Relaxed structures from a DFT study of these cases:
- an O vacancy near the interface of amorphous Al2O3 on amorphous InGaZnO4
- an O vacancy with added 2 H near the interface of amorphous Al2O3 on amorphous InGaZnO4

They can include metastable forms and reference structures, such as a clean host or a free molecule. Learned potentials proposed many of the starting structures, and made any amorphous part.

A periodic cell (Al52Ga20H2In20O157Zn20, charge +4), relaxed in r2SCAN:
271
Lattice="11 0 0 0 11 0 0 0 25.6374" pbc="T T T"
Ga 8.36 3.756 0.123
O 10.807 10.077 0.241
O 7.556 9.295 0.398
O 0.351 7.648 0.463
In 2.682 3.825 0.575
O 5.823 7.1 0.625
Zn 3.544 0.356 0.707
O 9.012 5.334 1.039
In 3.83 7.489 1.049
Ga 5.723 5.192 1.052
O 5.754 3.168 1.155
In 9.345 8.765 1.197
O 3.842 5.402 1.32
Zn 1.262 9.295 1.442
O 9.09 2.692 1.48
In 10.923 5.909 1.545
O 3.119 9.453 1.48
O 3.05 2.055 1.649
O 0.393 0.945 1.714
Zn 10.947 2.829 1.711
Zn 6.845 10.202 1.94
O 5.187 0.165 2.079
O 1.075 4.286 2.171
Ga 5.656 1.923 2.45
O 8.792 10.314 2.613
O 9.553 7.335 2.701
O 6.372 5.507 2.868
Zn 8.344 5.587 2.893
Ga 10.398 0.167 3.024
O 4.404 7.666 3.111
O 0.413 9.532 3.288
Zn 8.698 2.708 3.38
O 1.115 6.616 3.402
O 7.109 1.667 3.549
Ga 2.818 1.883 3.453
In 4.193 9.779 3.492
O 4.584 2.54 3.875
O 6.342 9.45 3.871
Zn 5.048 4.578 4.007
Ga 1.402 4.735 3.981
Ga 10.791 7.838 3.984
O 2.816 0.205 4.138
O 9.239 4.375 4.173
Zn 2.992 6.977 4.282
In 6.173 7.344 4.277
O 9.924 1.325 4.352
O 1.586 2.852 4.37
O 3.223 5.064 4.53
In 7.778 10.937 4.578
Zn 1.526 9.969 4.965
O 7.969 6.872 5.145
O 2.995 8.698 5.126
Ga 5.62 2.27 5.52
O 6.23 4.024 5.484
Zn 0.007 2.599 5.585
O 0.814 4.829 5.792
O 10.827 8.014 5.75
In 8.304 4.9 5.943
O 8.999 10.055 5.944
O 5.103 6.753 6.041
O 6.605 0.84 6.056
In 2.7 3.903 6.355
O 4.045 2.184 6.542
O 1.012 10.591 6.741
Zn 0.372 6.406 6.773
In 8.79 8.124 6.758
In 3.96 8.182 6.98
Zn 2.719 0.762 7.071
O 1.397 2.412 7.139
O 9.669 2.434 7.075
In 9.986 0.307 7.282
Zn 5.641 5.321 7.363
O 9.506 6.163 7.384
O 4.218 10.274 7.355
O 1.879 7.486 7.613
O 7.43 4.429 7.777
O 7.006 8.734 7.797
Ga 0.951 9.083 7.843
In 6.373 10.776 7.842
O 3.966 4.422 7.922
O 10.207 8.876 8.437
In 8.014 2.543 8.535
Ga 4.325 2.649 8.495
O 8.329 0.332 8.582
O 6.003 1.864 8.613
In 0.224 3.037 8.763
Zn 8.542 5.512 9.016
O 3.271 1.102 9.063
O 4.225 8.234 9.104
O 10.852 0.96 9.29
O 5.915 6.02 9.276
O 1.964 9.655 9.346
Ga 3.864 10.128 9.274
O 9.455 3.822 9.616
Zn 2.28 7.512 9.619
In 6.323 8.066 9.657
Zn 1.575 0.459 9.97
O 1.652 3.874 9.995
O 5.624 10.4 9.96
Ga 10.008 7.945 10.074
O 8.333 7.083 10.193
O 4.509 3.355 10.341
Ga 4.714 5.223 10.391
O 0.485 6.933 10.394
In 9.275 0.255 10.553
Zn 5.942 1.471 10.568
O 7.873 1.832 10.699
O 3.196 6.325 10.818
Ga 2.846 2.962 11.148
O 9.762 9.375 11.266
O 2.074 1.363 11.563
In 1.252 5.338 11.613
In 9.146 3.133 11.692
O 3.46 9.318 11.772
Zn 7.504 6.408 11.976
Ga 4.242 7.465 12
O 5.962 8.398 11.99
O 5.413 5.879 12.055
Zn 5.134 10.308 12.206
O 5.172 1.23 12.288
O 10.949 3.771 12.312
O 10.075 1.086 12.418
O 8.083 4.695 12.47
O 2.831 4.116 12.551
Ga 0.875 1.264 12.915
Ga 9.854 8.931 13.057
Ga 2.341 9.165 13.246
O 8.357 7.778 13.278
Zn 4.333 4.818 13.445
O 0.606 8.303 13.373
O 3.247 7.381 13.531
Ga 5.973 2.027 13.688
O 0.801 5.62 13.709
O 7.84 2.252 13.77
Ga 6.731 8.479 13.794
O 1.508 10.778 13.807
O 6.34 10.238 14.048
O 5.867 3.826 14.082
Al 0.072 4.059 14.097
Al 7.725 4.123 14.095
O 0.674 2.356 14.362
O 9.555 10.071 14.478
Al 0.771 7.052 14.634
In 9.381 1.2 14.766
O 9.428 3.93 14.867
O 7.432 5.634 15.07
O 3.109 9.297 15.077
O 5.742 7.656 15.243
Al 3.697 7.584 15.309
O 5.386 1.482 15.399
O 4.107 5.734 15.36
O 10.265 7.328 15.501
Al 1.905 10.487 15.539
Al 6.276 10.977 15.65
O 3.067 3.411 15.787
Al 5.807 5.753 15.857
Al 8.719 6.553 15.911
O 2.007 6.874 15.891
Al 9.833 9.06 15.912
O 0.688 4.302 15.983
Al 1.377 2.544 16.067
Al 2.444 5.063 16.057
O 7.916 0.405 16.216
O 2.206 1.01 16.271
O 8.228 8.298 16.289
O 0.447 9.723 16.344
Al 4.636 2.816 16.371
O 10.524 2.007 16.602
Al 9.834 3.736 16.686
O 5.75 4.176 16.84
O 5.611 9.817 16.796
Al 6.573 8.277 16.926
O 9.004 5.326 17.17
O 8.125 2.966 17.262
O 4.016 7.755 17.265
O 6.664 6.453 17.417
Al 7.341 4.497 17.613
Al 7.944 1.29 17.748
O 2.736 10.184 17.746
Al 4.241 9.407 17.813
O 4.279 1.944 17.877
O 2.41 5.266 17.87
O 1.567 2.659 18.012
Al 0.952 9.663 18.047
Al 2.622 1.095 18.078
Al 2.655 6.977 18.081
O 6.54 0.633 18.638
Al 10.896 1.91 18.572
O 10.398 3.743 18.564
O 1.29 7.973 18.56
O 0.891 0.313 18.737
O 6.883 8.596 18.711
O 10.208 9.219 18.674
O 9.328 0.991 18.795
Al 1.223 4.285 18.805
Al 7.291 6.881 19.126
Al 5.142 1.609 19.386
O 7.59 4.838 19.369
Al 10.682 7.576 19.37
Al 9.492 5.088 19.509
O 9.034 6.886 19.464
O 4.665 9.464 19.603
O 0.273 5.772 19.661
Al 9.531 10.501 19.689
O 3.341 6.981 19.835
Al 6.497 10.085 19.761
O 3.269 0.982 19.914
O 6.017 2.918 20.315
O 2.14 4.096 20.34
O 5.96 6.469 20.255
O 0.528 2.064 20.361
Al 1.206 0.351 20.554
O 8.064 10.304 20.579
Al 6.211 4.72 20.738
Al 4.992 7.895 20.67
Al 3.126 5.453 20.823
O 2.205 9.794 20.755
O 5.592 0.478 20.878
Al 3.86 10.594 20.927
Al 2.15 8.004 21.027
O 10.614 10.656 21.021
O 0.224 7.907 21.062
O 9.683 4.801 21.301
O 6.279 8.868 21.43
Al 1.518 2.881 21.535
O 4.506 4.663 21.516
Al 6.482 1.851 21.698
Al 0.321 5.593 21.703
O 1.99 6.316 21.855
O 3.761 8.196 21.957
O 8.195 2.167 22.247
Al 7.67 9.588 22.169
O 7.178 4.804 22.286
O 1.238 0.799 22.403
Al 8.702 3.903 22.45
O 2.935 2.555 22.586
O 0.713 4.033 22.628
Al 10.485 8.168 22.619
Al 10.707 10.841 22.746
O 3.903 10.868 22.74
O 9.276 9.369 22.841
Al 4.273 3.631 22.965
O 5.653 2.535 23.076
O 10.903 6.645 23.334
O 7.049 10.942 23.251
Al 2.681 0.977 23.401
O 0.623 9.346 23.455
O 5.017 6.219 23.582
Al 4.153 7.689 23.591
H 1.577 9.417 23.592
Al 6.691 5.812 23.699
Al 8.276 1.225 23.82
Al 5.319 10.69 23.825
O 7.563 7.311 23.917
O 9.997 0.788 24.081
O 9.409 3.956 24.098
Al 0.171 3.954 24.285
O 5.222 8.986 24.345
O 4.128 3.593 24.723
Al 1.125 6.848 24.652
O 2.738 7.57 24.676
O 2.033 0.414 24.939
O 4.936 0.881 25.035
O 7.476 2.143 25.032
Al 5.686 2.565 25.011
O 6.782 4.711 25.138
Al 6.631 8.133 25.11
H 10.987 9.586 25.051
O 1.096 5.181 25.226
O 0.667 2.662 25.352
Al 0.386 0.878 25.518

A periodic cell (Al52Ga20H2In20O157Zn20, charge +4), relaxed in r2SCAN:
271
Lattice="11 0 0 0 11 0 0 0 25.6374" pbc="T T T"
O 10.923 9.909 0.126
O 9.005 5.802 0.301
O 7.612 9.212 0.42
O 0.458 7.45 0.54
In 2.751 3.818 0.589
O 5.829 7.051 0.622
Zn 3.586 0.347 0.713
Ga 5.774 5.174 1.106
In 3.842 7.441 1.098
In 9.494 8.749 1.084
O 5.752 3.164 1.179
Zn 1.325 9.226 1.239
O 3.899 5.359 1.392
In 10.746 5.722 1.488
O 3.165 9.42 1.502
O 0.153 0.92 1.638
Zn 0.094 2.767 1.611
O 9.337 3.652 1.574
O 2.987 2.024 1.661
Zn 6.894 10.107 1.954
O 5.239 0.129 2.099
O 1.099 4.301 2.153
Ga 5.761 1.875 2.44
O 9.605 7.19 2.657
O 8.84 10.148 2.656
O 6.472 5.484 2.89
Ga 10.414 0.06 3.048
O 4.441 7.644 3.144
O 7.364 1.587 3.261
Zn 8.828 2.778 3.332
O 0.488 9.491 3.274
Zn 8.354 5.787 3.372
O 1.216 6.599 3.442
Ga 2.896 1.891 3.482
In 4.203 9.773 3.491
O 4.696 2.496 3.871
Ga 10.877 7.796 3.921
O 6.35 9.441 3.918
Zn 5.125 4.565 4.021
Ga 1.476 4.751 3.955
O 2.855 0.216 4.165
O 9.989 1.322 4.319
O 9.321 4.35 4.313
Zn 3.015 6.968 4.309
O 1.652 2.875 4.368
In 6.136 7.375 4.378
O 3.302 5.043 4.549
In 7.812 10.945 4.529
Zn 1.546 9.969 4.947
O 3.018 8.704 5.133
O 7.946 6.767 5.155
Zn 0.014 2.688 5.545
O 6.287 3.989 5.514
Ga 5.579 2.287 5.601
O 10.76 7.963 5.695
O 0.851 4.841 5.781
O 8.99 10.073 5.941
O 6.596 0.842 5.97
In 8.362 4.757 6.098
O 5.088 6.762 6.109
In 2.697 3.919 6.372
O 4.004 2.188 6.56
In 8.809 8.118 6.748
O 0.995 10.592 6.718
Zn 0.361 6.41 6.755
O 9.605 2.543 7.023
In 3.921 8.203 7.004
Zn 2.689 0.763 7.077
O 1.356 2.422 7.131
In 9.985 0.397 7.197
Zn 5.63 5.361 7.43
O 9.502 6.136 7.418
O 4.212 10.292 7.356
O 1.848 7.513 7.605
O 7.01 8.723 7.769
In 6.377 10.769 7.78
O 3.966 4.42 7.939
O 7.378 4.434 7.889
Ga 0.922 9.112 7.861
O 10.184 8.857 8.431
O 8.332 0.359 8.515
Ga 4.308 2.656 8.534
O 5.979 1.846 8.584
In 7.99 2.541 8.582
In 0.216 3.065 8.769
O 3.26 1.105 9.069
Zn 8.544 5.511 9.082
O 4.199 8.253 9.117
O 10.845 0.976 9.229
O 5.884 6.065 9.312
O 1.942 9.677 9.347
Ga 3.859 10.145 9.284
O 9.452 3.809 9.647
Zn 2.26 7.514 9.618
In 6.316 8.107 9.661
O 5.652 10.386 9.91
Zn 1.556 0.484 9.969
O 1.665 3.876 9.991
Ga 9.993 7.934 10.072
O 8.312 7.093 10.209
O 4.5 3.367 10.366
Ga 4.701 5.236 10.419
O 0.465 6.907 10.36
In 9.28 0.235 10.49
Zn 5.941 1.384 10.549
O 7.857 1.798 10.683
O 3.179 6.332 10.822
Ga 2.842 2.974 11.184
O 9.739 9.37 11.242
O 2.07 1.37 11.565
In 1.207 5.315 11.59
In 9.125 3.077 11.727
O 3.441 9.353 11.759
Zn 7.495 6.412 11.998
Ga 4.231 7.487 11.986
O 5.938 8.426 11.999
O 5.406 5.896 12.073
O 5.157 1.229 12.274
O 10.983 3.638 12.296
Zn 5.087 10.314 12.293
O 10.057 1.034 12.358
O 8.113 4.7 12.469
O 2.8 4.141 12.581
Ga 0.835 1.276 12.891
Ga 9.825 8.975 13.047
Ga 2.317 9.182 13.239
O 8.334 7.812 13.273
O 0.577 8.331 13.327
Zn 4.32 4.844 13.466
O 3.237 7.408 13.506
O 0.581 5.637 13.596
Ga 5.967 2.028 13.672
O 7.839 2.242 13.73
Ga 6.707 8.488 13.808
O 1.492 10.796 13.799
O 5.866 3.826 14.052
Al 0.035 4.029 14.08
Al 7.709 4.131 14.089
O 6.305 10.248 14.066
O 0.6 2.306 14.384
Al 0.7 7.043 14.55
O 9.551 10.096 14.491
In 9.374 1.223 14.794
O 9.396 3.883 14.869
O 7.424 5.652 15.06
O 3.089 9.313 15.072
Al 3.627 7.584 15.307
O 5.742 7.674 15.265
O 5.371 1.502 15.388
O 4.109 5.753 15.355
O 10.239 7.346 15.475
Al 1.884 10.505 15.533
O 1.959 6.843 15.734
Al 6.249 10.994 15.668
O 3.051 3.438 15.782
O 0.674 4.305 15.929
Al 5.802 5.792 15.866
Al 8.705 6.574 15.915
Al 9.84 9.07 15.915
Al 1.37 2.557 16.068
Al 2.42 5.1 16.053
O 7.894 0.426 16.221
O 2.199 1.024 16.275
O 8.229 8.32 16.308
Al 4.623 2.842 16.362
O 0.447 9.733 16.365
O 10.523 2.019 16.636
Al 9.822 3.739 16.688
O 5.748 4.196 16.822
O 5.595 9.824 16.817
Al 6.576 8.295 16.941
O 8.994 5.326 17.152
O 8.117 2.973 17.273
O 3.948 7.756 17.264
O 6.659 6.467 17.432
Al 7.331 4.505 17.611
Al 7.931 1.3 17.76
O 2.367 5.317 17.847
Al 4.221 9.398 17.824
O 2.739 10.212 17.761
O 4.279 1.972 17.868
O 1.573 2.681 18.022
Al 2.626 1.108 18.083
Al 0.978 9.654 18.07
Al 2.735 6.965 18.28
O 6.524 0.642 18.641
Al 10.898 1.918 18.565
O 10.406 3.76 18.562
O 1.326 7.968 18.606
O 6.876 8.602 18.726
O 10.231 9.206 18.688
O 0.888 0.323 18.757
O 9.322 0.993 18.799
Al 1.241 4.312 18.814
Al 7.298 6.89 19.148
Al 5.121 1.616 19.388
O 7.587 4.828 19.367
O 9.051 6.88 19.417
Al 10.711 7.57 19.395
Al 9.492 5.096 19.487
O 4.647 9.452 19.621
O 0.294 5.769 19.682
Al 9.513 10.485 19.667
Al 6.465 10.085 19.758
O 3.317 1 19.907
O 3.559 6.859 19.863
O 5.997 2.917 20.341
O 2.201 4.149 20.339
O 0.546 2.083 20.377
O 6.05 6.489 20.358
Al 1.143 0.364 20.585
O 8.044 10.295 20.56
Al 4.949 7.869 20.712
Al 6.208 4.719 20.754
O 2.171 9.848 20.773
O 5.602 0.466 20.882
Al 3.143 5.511 20.929
Al 3.858 10.598 20.935
O 10.566 10.64 21.017
O 0.066 7.829 21.158
O 9.676 4.826 21.281
Al 1.569 2.93 21.488
Al 1.931 8.245 21.533
O 6.244 8.876 21.483
O 4.508 4.652 21.609
Al 6.499 1.822 21.693
Al 0.305 5.636 21.682
O 1.962 6.405 21.905
O 3.707 8.27 22.02
O 8.211 2.148 22.229
Al 7.647 9.635 22.152
O 7.191 4.761 22.291
O 1.173 0.724 22.445
Al 8.724 3.872 22.385
O 2.911 2.482 22.582
O 0.748 4.056 22.567
Al 10.678 10.716 22.745
Al 10.341 8.044 22.751
O 3.93 10.885 22.763
O 9.236 9.341 22.874
Al 4.275 3.514 22.96
O 5.695 2.481 23.104
O 0.827 9.13 23.142
O 7.063 10.98 23.251
Al 2.621 0.897 23.401
O 10.873 6.557 23.443
O 5.085 6.357 23.536
Al 4.17 7.774 23.641
Al 6.678 5.78 23.663
Al 8.305 1.237 23.824
Al 5.346 10.728 23.854
O 9.467 3.884 24.007
O 7.682 7.182 24.022
H 1.206 9.317 24.022
O 9.971 0.683 24.066
Al 0.237 3.833 24.218
O 5.288 9.017 24.381
O 4.156 3.581 24.71
Al 1.181 6.718 24.703
O 2.773 7.516 24.727
O 2.068 0.322 24.964
Al 5.749 2.597 25.038
O 5.03 0.895 25.103
O 7.595 2.167 25.113
O 6.721 4.641 25.089
H 8.833 6.341 25.134
Al 6.663 8.085 25.126
O 1.187 5.019 25.174
O 0.619 2.503 25.274
Al 0.338 0.679 25.472
Ga 8.4 3.884 25.606

A periodic cell (Al52Ga20H2In20O157Zn20, charge +4), relaxed in r2SCAN:
271
Lattice="11 0 0 0 11 0 0 0 25.6374" pbc="T T T"
O 10.937 9.98 0.181
O 8.997 5.792 0.316
O 7.612 9.209 0.422
O 0.418 7.522 0.48
In 2.721 3.825 0.576
O 5.818 7.04 0.627
Zn 3.593 0.37 0.715
Ga 5.762 5.165 1.109
In 3.831 7.429 1.095
In 9.493 8.755 1.086
O 5.765 3.163 1.185
Zn 1.339 9.25 1.274
O 3.888 5.345 1.408
In 10.781 5.767 1.429
O 3.178 9.426 1.501
O 9.278 3.648 1.609
O 0.182 0.965 1.68
O 3.015 2.049 1.67
Zn 0.036 2.808 1.668
Zn 6.898 10.121 1.95
O 5.236 0.129 2.098
O 1.085 4.332 2.147
Ga 5.745 1.877 2.442
O 8.85 10.159 2.647
O 9.626 7.188 2.651
O 6.483 5.483 2.893
Ga 10.416 0.075 3.057
O 4.448 7.646 3.14
O 7.342 1.574 3.274
Zn 8.384 5.76 3.348
O 0.491 9.501 3.275
Zn 8.791 2.772 3.36
O 1.242 6.627 3.426
Ga 2.888 1.9 3.483
In 4.208 9.775 3.486
O 4.692 2.5 3.881
Ga 1.484 4.774 3.945
Ga 10.887 7.799 3.919
O 6.359 9.438 3.911
Zn 5.128 4.564 4.017
O 2.859 0.224 4.167
O 9.973 1.316 4.344
O 9.331 4.331 4.337
Zn 3.033 6.976 4.313
O 1.639 2.892 4.354
In 6.153 7.365 4.355
In 7.811 10.936 4.533
O 3.309 5.05 4.55
Zn 1.554 9.975 4.949
O 7.965 6.768 5.141
O 3.028 8.713 5.135
Zn 10.997 2.729 5.534
O 6.291 3.991 5.515
Ga 5.585 2.287 5.598
O 10.769 7.971 5.692
O 0.858 4.861 5.771
O 8.99 10.071 5.948
O 6.605 0.846 5.979
In 8.351 4.775 6.098
O 5.106 6.77 6.104
In 2.701 3.928 6.366
O 4.01 2.195 6.562
In 8.815 8.12 6.748
O 1.001 10.598 6.72
Zn 0.368 6.421 6.757
O 9.612 2.552 7.031
In 3.936 8.209 6.999
Zn 2.689 0.776 7.07
O 1.357 2.437 7.121
In 9.991 0.411 7.184
Zn 5.631 5.37 7.432
O 9.507 6.144 7.42
O 4.225 10.3 7.353
O 1.857 7.521 7.608
O 7.019 8.727 7.779
In 6.39 10.773 7.785
O 3.968 4.427 7.939
O 7.379 4.441 7.893
Ga 0.93 9.12 7.864
O 10.194 8.855 8.434
O 8.344 0.364 8.517
Ga 4.317 2.662 8.527
O 5.987 1.849 8.589
In 7.998 2.546 8.581
In 0.222 3.073 8.763
O 3.262 1.114 9.065
Zn 8.55 5.516 9.082
O 4.205 8.26 9.113
O 10.853 0.983 9.226
O 5.888 6.068 9.319
O 1.954 9.684 9.35
Ga 3.866 10.155 9.271
O 9.459 3.815 9.646
Zn 2.272 7.521 9.62
In 6.317 8.109 9.666
O 5.65 10.392 9.923
Zn 1.56 0.491 9.966
O 1.666 3.877 9.996
Ga 10.003 7.934 10.073
O 8.32 7.096 10.214
O 4.509 3.365 10.362
Ga 4.706 5.234 10.423
O 0.48 6.919 10.379
In 9.294 0.239 10.49
Zn 5.949 1.399 10.554
O 7.869 1.799 10.688
O 3.187 6.334 10.826
Ga 2.848 2.97 11.172
O 9.754 9.373 11.247
O 2.079 1.365 11.567
In 1.229 5.327 11.605
In 9.14 3.085 11.721
O 3.449 9.336 11.778
Zn 7.498 6.406 11.993
Ga 4.233 7.478 12.003
O 5.945 8.417 12.002
O 5.409 5.889 12.082
O 5.175 1.225 12.283
O 10.973 3.696 12.307
Zn 5.101 10.31 12.276
O 10.078 1.052 12.356
O 8.104 4.691 12.467
O 2.817 4.128 12.573
Ga 0.856 1.264 12.901
Ga 9.836 8.958 13.045
Ga 2.324 9.171 13.249
O 8.344 7.797 13.275
O 0.586 8.32 13.354
Zn 4.33 4.822 13.464
O 3.231 7.389 13.524
Ga 5.982 2.02 13.684
O 7.854 2.242 13.748
O 0.684 5.63 13.651
Ga 6.718 8.481 13.807
O 1.505 10.787 13.809
O 5.876 3.818 14.066
Al 0.054 4.041 14.09
Al 7.723 4.126 14.092
O 6.316 10.24 14.069
O 0.62 2.318 14.378
O 9.547 10.089 14.476
Al 0.734 7.047 14.595
In 9.387 1.214 14.797
O 9.414 3.91 14.873
O 7.43 5.642 15.064
O 3.095 9.296 15.083
Al 3.657 7.574 15.311
O 5.734 7.659 15.257
O 5.383 1.49 15.397
O 4.108 5.736 15.358
O 10.249 7.338 15.489
Al 1.895 10.492 15.544
Al 6.262 10.982 15.673
O 3.059 3.419 15.783
O 1.98 6.851 15.816
Al 5.805 5.768 15.861
Al 8.712 6.562 15.915
Al 9.828 9.067 15.903
O 0.685 4.299 15.955
Al 1.373 2.546 16.072
Al 2.434 5.075 16.059
O 7.907 0.412 16.225
O 2.202 1.014 16.278
O 8.221 8.31 16.287
O 0.433 9.735 16.35
Al 4.628 2.824 16.371
O 10.524 2.014 16.625
Al 9.832 3.74 16.692
O 5.749 4.182 16.831
O 5.595 9.81 16.811
Al 6.573 8.279 16.932
O 9.004 5.33 17.168
O 8.124 2.973 17.268
O 3.977 7.737 17.282
O 6.667 6.455 17.42
Al 7.336 4.502 17.612
O 2.727 10.187 17.747
Al 7.936 1.299 17.758
Al 4.22 9.391 17.821
O 4.272 1.959 17.876
O 2.397 5.281 17.866
O 1.569 2.665 18.02
Al 2.621 1.094 18.088
Al 0.947 9.658 18.053
Al 2.668 6.968 18.183
O 6.518 0.638 18.62
Al 10.9 1.912 18.576
O 10.408 3.754 18.565
O 1.281 7.968 18.559
O 6.885 8.59 18.712
O 10.208 9.216 18.692
O 0.885 0.308 18.751
O 9.325 1 18.798
Al 1.236 4.292 18.82
Al 7.287 6.876 19.14
Al 5.121 1.602 19.392
O 7.585 4.837 19.369
Al 10.692 7.582 19.404
Al 9.501 5.096 19.497
O 9.039 6.884 19.462
O 4.656 9.441 19.609
O 0.296 5.775 19.681
Al 6.473 10.085 19.728
Al 9.521 10.504 19.685
O 3.3 0.976 19.909
O 3.329 6.971 19.909
O 6.012 2.895 20.335
O 2.177 4.099 20.343
O 5.941 6.452 20.258
O 0.535 2.052 20.367
O 8.031 10.348 20.54
Al 1.165 0.326 20.579
Al 6.199 4.698 20.737
Al 4.982 7.884 20.707
O 2.196 9.8 20.761
O 5.593 0.453 20.871
Al 3.129 5.452 20.906
Al 3.86 10.584 20.947
O 10.58 10.624 21.037
O 0.213 7.881 21.118
Al 2.127 8.034 21.154
O 9.69 4.803 21.279
O 6.287 8.846 21.437
Al 1.547 2.869 21.514
O 4.509 4.629 21.57
Al 6.5 1.801 21.706
Al 0.317 5.6 21.721
O 1.996 6.316 21.939
O 3.758 8.245 21.993
Al 7.644 9.652 22.119
O 8.212 2.155 22.23
O 7.187 4.782 22.265
O 1.208 0.745 22.417
Al 8.714 3.879 22.386
O 2.931 2.478 22.581
O 0.733 4.01 22.588
Al 10.431 8.119 22.688
O 9.18 9.286 22.812
Al 10.714 10.736 22.77
O 3.944 10.873 22.77
Al 4.275 3.526 22.963
O 5.701 2.501 23.103
O 7.053 0.001 23.221
Al 2.641 0.891 23.404
O 10.877 6.577 23.364
O 5.074 6.329 23.512
O 0.599 9.254 23.476
Al 4.165 7.756 23.63
Al 6.668 5.764 23.667
Al 8.312 1.242 23.82
Al 5.354 10.718 23.865
O 9.442 3.906 24.014
O 9.984 0.709 24.074
O 7.675 7.135 24.073
Al 0.208 3.876 24.239
O 5.304 8.999 24.363
H 0.416 9.419 24.474
Al 1.178 6.791 24.634
O 4.146 3.582 24.715
O 2.806 7.487 24.747
O 2.081 0.439 24.995
Al 5.754 2.606 25.037
O 5.047 0.896 25.104
O 7.598 2.159 25.115
O 6.702 4.617 25.083
Al 6.663 8.07 25.136
O 1.149 5.092 25.171
H 8.781 6.338 25.155
O 0.59 2.577 25.33
Al 0.361 0.756 25.506
Ga 8.384 3.879 25.621
